Relaxed surfaces of InAs3Y3 (P4/nmm)

Miller indices refer to the conventional cell with roughly a = 4.1 Å, c = 20.8 Å. A slab's termination, or an adsorbate's site, needn't be the most stable one. Unless it was free, the lattice is the bulk crystal's, which may come from another functional.

A (001) slab (6 As, 2 In and 6 Y atoms), relaxed in RPBE with the first 6 atoms held:
14
Lattice="4.1722 0 0 0 4.1722 0 0 0 33.3545" pbc="T T F"
In 1.043 1.043 5.391
In 3.129 3.129 7.033
As 3.129 3.129 9.843
Y 1.043 1.043 9.868
As 1.043 1.043 12.731
Y 3.129 3.129 12.802
Y 1.043 1.043 15.697
As 3.129 3.129 15.696
As 1.043 1.043 18.634
Y 3.129 3.129 18.625
As 3.129 3.129 21.545
Y 1.043 1.043 21.577
Y 3.129 3.129 24.379
As 1.043 1.043 24.569

A (001) slab with H added as an adsorbate (24 As, 1 H, 8 In and 24 Y atoms), relaxed in RPBE with the first 32 atoms held:
57
Lattice="8.3444 0 0 0 8.3444 0 0 0 33.3545" pbc="T T F"
As 1.043 1.043 6.309
As 5.215 1.043 6.309
As 1.043 5.215 6.309
As 5.215 5.215 6.309
Y 3.129 3.129 6.497
Y 7.301 3.129 6.497
Y 3.129 7.301 6.497
Y 7.301 7.301 6.497
Y 1.043 1.043 9.301
Y 5.215 1.043 9.301
As 3.129 3.129 9.332
As 7.301 3.129 9.332
Y 1.043 5.215 9.301
Y 5.215 5.215 9.301
As 3.129 7.301 9.332
As 7.301 7.301 9.332
As 1.043 1.043 12.246
As 5.215 1.043 12.246
As 1.043 5.215 12.246
As 5.215 5.215 12.246
Y 3.129 3.129 12.252
Y 7.301 3.129 12.252
Y 3.129 7.301 12.252
Y 7.301 7.301 12.252
Y 1.043 1.043 15.167
Y 5.215 1.043 15.167
As 3.129 3.129 15.173
As 7.301 3.129 15.173
Y 1.043 5.215 15.167
Y 5.215 5.215 15.167
As 3.129 7.301 15.173
As 7.301 7.301 15.173
As 1.043 1.043 18.122
As 5.215 1.043 18.103
Y 3.124 3.135 18.081
Y 7.307 3.135 18.081
As 1.043 5.215 18.1
As 5.215 5.215 18.122
Y 3.124 7.296 18.081
Y 7.307 7.296 18.081
Y 5.215 1.043 20.947
Y 1.043 1.043 20.974
As 3.136 3.122 21.05
As 7.294 3.122 21.05
Y 1.043 5.215 21.029
Y 5.215 5.215 20.974
As 3.136 7.309 21.05
As 7.294 7.309 21.05
H 1.043 5.215 23.154
In 3.257 3.001 23.865
In 7.173 3.001 23.865
In 3.257 7.43 23.865
In 7.173 7.43 23.865
In 1.043 5.215 25.138
In 1.043 1.043 25.579
In 5.215 1.043 25.648
In 5.215 5.215 25.579

A (001) slab with CO added as an adsorbate (24 As, 1 C, 8 In, 1 O and 24 Y atoms), relaxed in RPBE with the first 24 atoms held:
58
Lattice="8.3444 0 0 0 8.3444 0 0 0 33.3545" pbc="T T F"
In 1.043 1.043 5.391
In 5.215 1.043 5.391
In 1.043 5.215 5.391
In 5.215 5.215 5.391
In 3.129 3.129 7.033
In 7.301 3.129 7.033
In 3.129 7.301 7.033
In 7.301 7.301 7.033
As 3.129 3.129 9.843
As 7.301 3.129 9.843
As 3.129 7.301 9.843
As 7.301 7.301 9.843
Y 1.043 1.043 9.868
Y 5.215 1.043 9.868
Y 1.043 5.215 9.868
Y 5.215 5.215 9.868
As 1.043 1.043 12.731
As 5.215 1.043 12.731
As 1.043 5.215 12.731
As 5.215 5.215 12.731
Y 3.129 3.129 12.802
Y 7.301 3.129 12.802
Y 3.129 7.301 12.802
Y 7.301 7.301 12.802
Y 1.042 1.044 15.697
Y 5.215 1.044 15.697
As 3.128 3.13 15.69
As 7.301 3.13 15.69
Y 1.042 5.216 15.697
Y 5.215 5.216 15.697
As 3.128 7.302 15.688
As 7.301 7.302 15.69
As 1.041 1.045 18.625
As 5.215 1.045 18.626
Y 3.128 3.13 18.617
Y 7.301 3.13 18.622
As 1.041 5.216 18.626
As 5.215 5.216 18.626
Y 3.128 7.303 18.617
Y 7.3 7.302 18.617
As 3.128 3.13 21.54
As 7.301 3.129 21.542
As 3.128 7.303 21.523
As 7.301 7.302 21.54
Y 1.049 1.038 21.565
Y 5.209 1.039 21.565
Y 1.047 5.221 21.565
Y 5.21 5.221 21.564
Y 3.13 3.132 24.368
Y 7.298 3.134 24.372
Y 3.131 7.299 24.409
Y 7.299 7.3 24.369
As 1.035 1.051 24.563
As 5.219 1.051 24.563
As 1.036 5.212 24.563
As 5.218 5.212 24.561
C 2.911 7.604 26.991
O 2.787 7.781 28.113

A (001) slab with CO added as an adsorbate (24 As, 1 C, 8 In, 1 O and 24 Y atoms), relaxed in RPBE with the first 24 atoms held:
58
Lattice="8.3444 0 0 0 8.3444 0 0 0 33.3545" pbc="T T F"
In 1.043 1.043 5.391
In 5.215 1.043 5.391
In 1.043 5.215 5.391
In 5.215 5.215 5.391
In 3.129 3.129 7.033
In 7.301 3.129 7.033
In 3.129 7.301 7.033
In 7.301 7.301 7.033
As 3.129 3.129 9.843
As 7.301 3.129 9.843
As 3.129 7.301 9.843
As 7.301 7.301 9.843
Y 1.043 1.043 9.868
Y 5.215 1.043 9.868
Y 1.043 5.215 9.868
Y 5.215 5.215 9.868
As 1.043 1.043 12.731
As 5.215 1.043 12.731
As 1.043 5.215 12.731
As 5.215 5.215 12.731
Y 3.129 3.129 12.802
Y 7.301 3.129 12.802
Y 3.129 7.301 12.802
Y 7.301 7.301 12.802
Y 1.044 1.043 15.695
Y 5.216 1.043 15.695
As 3.13 3.129 15.69
As 7.302 3.129 15.69
Y 1.044 5.215 15.695
Y 5.216 5.215 15.695
As 3.13 7.301 15.69
As 7.302 7.301 15.69
As 1.044 1.043 18.626
As 5.217 1.043 18.626
Y 3.13 3.129 18.616
Y 7.303 3.129 18.617
As 1.044 5.215 18.626
As 5.217 5.215 18.626
Y 3.13 7.301 18.616
Y 7.303 7.301 18.617
As 3.131 3.129 21.537
As 7.303 3.129 21.538
As 3.131 7.301 21.537
As 7.303 7.301 21.538
Y 1.045 1.043 21.562
Y 5.217 1.043 21.562
Y 1.045 5.215 21.562
Y 5.217 5.215 21.562
Y 3.132 3.129 24.368
Y 7.303 3.129 24.369
Y 3.132 7.301 24.368
Y 7.303 7.301 24.369
As 1.046 1.043 24.559
As 5.218 1.043 24.555
As 1.046 5.215 24.557
As 5.217 5.215 24.557
O 3.431 1.043 29.205
C 2.419 1.043 29.731

A (001) slab (24 As, 8 In and 24 Y atoms), relaxed in RPBE with the first 24 atoms held:
56
Lattice="8.3444 0 0 0 8.3444 0 0 0 33.3545" pbc="T T F"
In 1.043 1.043 5.391
In 5.215 1.043 5.391
In 1.043 5.215 5.391
In 5.215 5.215 5.391
In 3.129 3.129 7.033
In 7.301 3.129 7.033
In 3.129 7.301 7.033
In 7.301 7.301 7.033
As 3.129 3.129 9.843
As 7.301 3.129 9.843
As 3.129 7.301 9.843
As 7.301 7.301 9.843
Y 1.043 1.043 9.868
Y 5.215 1.043 9.868
Y 1.043 5.215 9.868
Y 5.215 5.215 9.868
As 1.043 1.043 12.731
As 5.215 1.043 12.731
As 1.043 5.215 12.731
As 5.215 5.215 12.731
Y 3.129 3.129 12.802
Y 7.301 3.129 12.802
Y 3.129 7.301 12.802
Y 7.301 7.301 12.802
Y 1.043 1.043 15.695
Y 5.215 1.043 15.695
As 3.129 3.129 15.69
As 7.301 3.129 15.69
Y 1.043 5.215 15.695
Y 5.215 5.215 15.695
As 3.129 7.301 15.689
As 7.301 7.301 15.69
As 1.043 1.043 18.625
As 5.215 1.043 18.625
Y 3.129 3.129 18.616
Y 7.301 3.129 18.616
As 1.043 5.215 18.625
As 5.215 5.215 18.625
Y 3.129 7.302 18.616
Y 7.301 7.301 18.616
As 3.129 3.129 21.537
As 7.301 3.129 21.537
As 3.129 7.302 21.537
As 7.301 7.302 21.537
Y 1.043 1.043 21.561
Y 5.215 1.043 21.561
Y 1.043 5.215 21.561
Y 5.215 5.216 21.561
Y 3.129 3.13 24.367
Y 7.302 3.13 24.368
Y 3.129 7.301 24.367
Y 7.302 7.301 24.368
As 1.043 1.043 24.555
As 5.215 1.044 24.555
As 1.043 5.216 24.555
As 5.215 5.216 24.555
